Relaxed surfaces of Pb3Hf2S7 (Pnma)

Miller indices refer to the conventional cell with roughly a = 7.0 Å, b = 24.9 Å, c = 6.7 Å. A slab's termination, or an adsorbate's site, needn't be the most stable one. Unless it was free, the lattice is the bulk crystal's, which may come from another functional.

A (010) slab (8 Hf, 12 Pb and 28 S atoms), relaxed in r2SCAN+rVV10:
48
Lattice="6.7065 0 0 0 7.0254 0 0 0 37.4273" pbc="T T F"
S 6.213 2.105 7.459
S 3.847 5.618 7.459
Pb 3.575 1.425 7.844
Pb 6.485 4.938 7.844
S 2.119 3.3 9.627
S 1.234 6.813 9.627
Hf 6.697 1.928 9.851
Hf 3.362 5.441 9.851
S 4.533 0.699 10.348
S 5.527 4.211 10.348
S 0.542 1.882 12.412
S 2.811 5.395 12.412
Pb 3.241 2.504 12.456
Pb 0.112 6.017 12.456
S 4.576 0.666 14.455
S 5.484 4.179 14.455
Hf 6.692 1.95 14.914
Hf 3.367 5.463 14.914
S 2.094 3.333 15.23
S 1.259 6.846 15.23
Pb 3.498 1.432 17.069
Pb 6.562 4.945 17.069
S 6.179 2.105 17.363
S 3.881 5.617 17.363
S 2.826 1.408 20.064
S 0.527 4.921 20.064
Pb 0.144 2.08 20.359
Pb 3.209 5.593 20.359
S 5.448 0.18 22.198
S 4.612 3.692 22.198
Hf 3.339 1.562 22.513
Hf 0.014 5.075 22.513
S 1.222 2.847 22.972
S 2.131 6.359 22.972
Pb 6.595 1.008 24.971
S 3.895 1.63 25.015
Pb 3.465 4.521 24.971
S 6.164 5.143 25.015
S 1.179 2.814 27.079
S 2.174 6.327 27.079
Hf 3.344 1.585 27.576
Hf 0.009 5.098 27.576
S 5.473 0.213 27.801
S 4.587 3.725 27.801
Pb 0.221 2.087 29.583
Pb 3.132 5.6 29.583
S 2.86 1.408 29.968
S 0.493 4.92 29.968
